Relaxed structures from a DFT study of CH3CHCHC adsorbed on Co(0001)

They can include metastable forms and reference structures, such as a clean host or a free molecule. Learned potentials proposed many of the starting structures, and made any amorphous part.

A slab (C4Co64H5, net moment 102.1 μB), relaxed in rev-vdW-DF2 with the first 32 atoms held:
73
Lattice="9.913 0 0 -4.9565 8.5849 0 0 0 22.5" pbc="T T F"
Co 0 1.431 6
Co 2.478 1.431 6
Co 4.957 1.431 6
Co 7.435 1.431 6
Co -1.239 3.577 6
Co 1.239 3.577 6
Co 3.717 3.577 6
Co 6.196 3.577 6
Co -2.478 5.723 6
Co 0 5.723 6
Co 2.478 5.723 6
Co 4.957 5.723 6
Co -3.717 7.87 6
Co -1.239 7.87 6
Co 1.239 7.87 6
Co 3.717 7.87 6
Co 1.239 0.715 8.001
Co 3.717 0.715 8.001
Co 6.196 0.715 8.001
Co 8.674 0.715 8.001
Co 0 2.862 8.001
Co 2.478 2.862 8.001
Co 4.957 2.862 8.001
Co 7.435 2.862 8.001
Co -1.239 5.008 8.001
Co 1.239 5.008 8.001
Co 3.717 5.008 8.001
Co 6.196 5.008 8.001
Co -2.478 7.154 8.001
Co 0 7.154 8.001
Co 2.478 7.154 8.001
Co 4.957 7.154 8.001
Co 0.014 1.429 10.031
Co 2.498 1.426 10.045
Co 7.444 1.423 10.034
Co -1.237 3.573 10.033
Co 1.241 3.586 10.022
Co 3.733 3.568 10.041
Co -2.473 5.72 10.035
Co 0.001 5.72 10.041
Co 2.477 5.711 10.029
Co 4.964 5.714 10.029
Co -3.713 7.866 10.035
Co -1.236 7.871 10.04
Co 1.246 7.867 10.034
Co 3.727 7.86 10.028
Co 4.963 1.432 10.062
Co 6.186 3.563 10.058
Co 1.248 0.717 11.973
Co 3.726 0.686 12.012
Co 6.226 0.694 11.979
Co 8.695 0.707 11.963
Co 0.002 2.858 11.973
Co 2.404 2.851 11.994
Co 7.465 2.86 11.966
Co -1.24 5.001 11.979
Co 1.223 5.018 11.989
Co 6.216 5.016 11.967
Co 3.711 5.076 12.017
Co 0.007 7.135 11.965
Co 2.488 7.147 11.963
Co 4.962 7.147 11.972
Co -2.482 7.153 11.977
Co 5.015 2.813 12.138
C 3.579 3.659 13.174
H 3.817 1.075 13.937
C 4.754 1.692 13.988
C 4.504 3.1 14.091
H 6.178 0.096 14.444
C 5.83 1.063 14.844
H 5.116 3.725 14.753
H 6.704 1.724 14.942
H 5.426 0.862 15.853

A slab (C4Co64H5, net moment 102.1 μB), relaxed in rev-vdW-DF2 with the first 32 atoms held:
73
Lattice="9.913 0 0 -4.9565 8.5849 0 0 0 22.5" pbc="T T F"
Co 0 1.431 6
Co 2.478 1.431 6
Co 4.957 1.431 6
Co 7.435 1.431 6
Co -1.239 3.577 6
Co 1.239 3.577 6
Co 3.717 3.577 6
Co 6.196 3.577 6
Co -2.478 5.723 6
Co 0 5.723 6
Co 2.478 5.723 6
Co 4.957 5.723 6
Co -3.717 7.87 6
Co -1.239 7.87 6
Co 1.239 7.87 6
Co 3.717 7.87 6
Co 1.239 0.715 8.001
Co 3.717 0.715 8.001
Co 6.196 0.715 8.001
Co 8.674 0.715 8.001
Co 0 2.862 8.001
Co 2.478 2.862 8.001
Co 4.957 2.862 8.001
Co 7.435 2.862 8.001
Co -1.239 5.008 8.001
Co 1.239 5.008 8.001
Co 3.717 5.008 8.001
Co 6.196 5.008 8.001
Co -2.478 7.154 8.001
Co 0 7.154 8.001
Co 2.478 7.154 8.001
Co 4.957 7.154 8.001
Co 0.005 1.428 10.035
Co 2.484 1.427 10.035
Co 4.961 1.431 10.033
Co 7.443 1.419 10.031
Co -1.227 3.573 10.028
Co 1.25 3.575 10.029
Co 6.207 3.572 10.034
Co -2.473 5.718 10.035
Co 0.01 5.73 10.029
Co 2.494 5.714 10.041
Co -3.717 7.865 10.04
Co -1.236 7.87 10.041
Co 1.232 7.862 10.023
Co 3.731 7.854 10.045
Co 3.724 3.592 10.057
Co 4.958 5.716 10.061
Co 1.238 0.718 11.976
Co 3.722 0.718 11.979
Co 6.199 0.714 11.973
Co 8.676 0.706 11.973
Co 2.48 2.838 11.967
Co 4.973 2.835 11.965
Co 7.452 2.847 11.963
Co 0.009 2.86 11.972
Co -1.229 5.002 11.963
Co 1.176 4.979 12.017
Co 6.229 4.991 11.98
Co -2.458 7.157 11.965
Co -0.017 7.162 11.989
Co 2.451 7.222 11.996
Co 4.986 7.16 12.011
Co 3.787 4.98 12.136
C 2.339 5.8 13.174
H 4.702 6.869 13.942
C 4.627 5.751 13.993
C 3.28 5.27 14.092
H 6.718 5.295 14.444
H 3.04 4.424 14.747
C 5.706 5.119 14.846
H 5.56 4.033 14.938
H 5.684 5.563 15.857

A slab (C4Co64H5, net moment 102.2 μB), relaxed in rev-vdW-DF2 with the first 32 atoms held:
73
Lattice="9.913 0 0 -4.9565 8.5849 0 0 0 22.5" pbc="T T F"
Co 0 1.431 6
Co 2.478 1.431 6
Co 4.957 1.431 6
Co 7.435 1.431 6
Co -1.239 3.577 6
Co 1.239 3.577 6
Co 3.717 3.577 6
Co 6.196 3.577 6
Co -2.478 5.723 6
Co 0 5.723 6
Co 2.478 5.723 6
Co 4.957 5.723 6
Co -3.717 7.87 6
Co -1.239 7.87 6
Co 1.239 7.87 6
Co 3.717 7.87 6
Co 1.239 0.715 8.001
Co 3.717 0.715 8.001
Co 6.196 0.715 8.001
Co 8.674 0.715 8.001
Co 0 2.862 8.001
Co 2.478 2.862 8.001
Co 4.957 2.862 8.001
Co 7.435 2.862 8.001
Co -1.239 5.008 8.001
Co 1.239 5.008 8.001
Co 3.717 5.008 8.001
Co 6.196 5.008 8.001
Co -2.478 7.154 8.001
Co 0 7.154 8.001
Co 2.478 7.154 8.001
Co 4.957 7.154 8.001
Co 4.959 1.425 10.04
Co 7.441 1.429 10.037
Co -1.232 3.571 10.035
Co 1.246 3.579 10.034
Co 3.72 3.574 10.034
Co 6.203 3.57 10.04
Co -2.481 5.712 10.023
Co 0 5.725 10.031
Co 2.487 5.725 10.028
Co 4.972 5.719 10.028
Co -3.712 7.88 10.043
Co -1.238 7.877 10.046
Co 1.245 7.866 10.034
Co 3.727 7.87 10.031
Co 0.021 1.419 10.06
Co 2.477 1.425 10.062
Co 3.741 0.73 12.008
Co 6.2 0.707 11.978
Co 8.656 0.723 11.968
Co -0.013 2.884 11.967
Co 2.485 2.894 11.979
Co 4.971 2.871 11.966
Co 7.444 2.858 11.98
Co -1.235 5.007 11.974
Co 1.238 5.023 11.963
Co 3.722 5.014 11.962
Co 6.198 4.981 11.986
Co -2.433 7.091 11.999
Co 4.909 7.105 12.017
Co -0.003 7.154 11.974
Co 2.486 7.156 11.973
Co 1.255 0.789 12.143
C -3.719 7.713 13.179
H 3.323 0.654 13.96
C 2.315 1.138 14.015
C 1.232 0.206 14.099
H 2.958 3.177 14.468
H 0.37 0.415 14.744
C 2.296 2.389 14.863
H 1.282 2.806 14.941
H 2.657 2.148 15.879

A slab (C4Co64H5, net moment 102.3 μB), relaxed in rev-vdW-DF2 with the first 32 atoms held:
73
Lattice="9.913 0 0 -4.9565 8.5849 0 0 0 22.5" pbc="T T F"
Co 0 1.431 6
Co 2.478 1.431 6
Co 4.957 1.431 6
Co 7.435 1.431 6
Co -1.239 3.577 6
Co 1.239 3.577 6
Co 3.717 3.577 6
Co 6.196 3.577 6
Co -2.478 5.723 6
Co 0 5.723 6
Co 2.478 5.723 6
Co 4.957 5.723 6
Co -3.717 7.87 6
Co -1.239 7.87 6
Co 1.239 7.87 6
Co 3.717 7.87 6
Co 1.239 0.715 8.001
Co 3.717 0.715 8.001
Co 6.196 0.715 8.001
Co 8.674 0.715 8.001
Co 0 2.862 8.001
Co 2.478 2.862 8.001
Co 4.957 2.862 8.001
Co 7.435 2.862 8.001
Co -1.239 5.008 8.001
Co 1.239 5.008 8.001
Co 3.717 5.008 8.001
Co 6.196 5.008 8.001
Co -2.478 7.154 8.001
Co 0 7.154 8.001
Co 2.478 7.154 8.001
Co 4.957 7.154 8.001
Co 0.003 1.424 10.039
Co 2.484 1.424 10.034
Co 4.968 1.429 10.039
Co 7.447 1.422 10.044
Co -1.236 3.574 10.033
Co 1.246 3.57 10.024
Co 3.731 3.567 10.007
Co 6.2 3.573 10.035
Co -2.473 5.722 10.029
Co 0.004 5.721 10.031
Co 2.483 5.714 10.031
Co -1.233 7.867 10.033
Co 1.241 7.874 10.007
Co 4.958 5.731 10.065
Co -3.723 7.86 10.05
Co 3.725 7.861 10.076
Co 1.271 0.74 11.975
Co 3.74 0.716 11.971
Co 6.21 0.699 11.97
Co 8.684 0.737 12.019
Co 0.003 2.88 11.956
Co 2.492 2.874 11.957
Co 4.961 2.871 11.973
Co 7.437 2.863 11.975
Co -1.24 5.007 11.97
Co 1.218 4.991 11.978
Co 3.693 4.973 12.036
Co 6.211 4.999 11.975
Co -2.441 7.143 11.966
Co 2.436 7.115 12.012
Co 0.012 7.151 11.971
Co 5.026 7.217 12.159
C 3.617 6.36 13.239
H 8.783 0.365 13.948
C 4.777 8.353 13.997
C 4.55 6.941 14.126
H 1.209 1.399 14.446
C 0.887 0.425 14.847
H 5.178 6.338 14.793
H -3.18 8.371 14.941
H 0.482 0.614 15.858

A slab (C4Co64H5, net moment 102.4 μB), relaxed in rev-vdW-DF2 with the first 32 atoms held:
73
Lattice="9.913 0 0 -4.9565 8.5849 0 0 0 22.5" pbc="T T F"
Co 0 1.431 6
Co 2.478 1.431 6
Co 4.957 1.431 6
Co 7.435 1.431 6
Co -1.239 3.577 6
Co 1.239 3.577 6
Co 3.717 3.577 6
Co 6.196 3.577 6
Co -2.478 5.723 6
Co 0 5.723 6
Co 2.478 5.723 6
Co 4.957 5.723 6
Co -3.717 7.87 6
Co -1.239 7.87 6
Co 1.239 7.87 6
Co 3.717 7.87 6
Co 1.239 0.715 8.001
Co 3.717 0.715 8.001
Co 6.196 0.715 8.001
Co 8.674 0.715 8.001
Co 0 2.862 8.001
Co 2.478 2.862 8.001
Co 4.957 2.862 8.001
Co 7.435 2.862 8.001
Co -1.239 5.008 8.001
Co 1.239 5.008 8.001
Co 3.717 5.008 8.001
Co 6.196 5.008 8.001
Co -2.478 7.154 8.001
Co 0 7.154 8.001
Co 2.478 7.154 8.001
Co 4.957 7.154 8.001
Co 0.007 1.44 10.044
Co 2.482 1.431 10.03
Co 4.964 1.427 10.035
Co 7.448 1.441 10.049
Co 3.724 3.575 10.036
Co 6.206 3.571 10.042
Co -2.47 5.721 10.036
Co 0.005 5.724 10.035
Co 2.482 5.718 10.032
Co 4.961 5.717 10.04
Co -3.72 7.865 10.03
Co -1.234 7.872 10.028
Co 1.253 7.873 10.031
Co 3.733 7.859 10.021
Co -1.228 3.573 10.063
Co 1.231 3.564 10.059
Co 8.64 0.649 12.002
Co 1.298 0.67 12.018
Co 3.72 0.716 11.973
Co 6.208 0.717 11.975
Co 2.504 2.869 11.969
Co 4.96 2.853 11.978
Co 7.419 2.88 12.014
Co -1.239 5.041 11.983
Co 1.26 5.03 11.965
Co 3.717 5.005 11.979
Co 6.187 5.019 11.966
Co 4.963 7.128 11.987
Co -2.473 7.161 11.962
Co 0.009 7.17 11.963
Co 2.482 7.154 11.969
Co -0.005 2.935 12.137
C 0.009 1.282 13.179
H 7.808 2.789 13.942
C -1.099 3.287 13.989
C -0.009 2.362 14.095
H -1.739 5.335 14.423
H 0.839 2.579 14.755
C -1.095 4.54 14.836
H -0.08 4.948 14.942
H -1.487 4.306 15.842
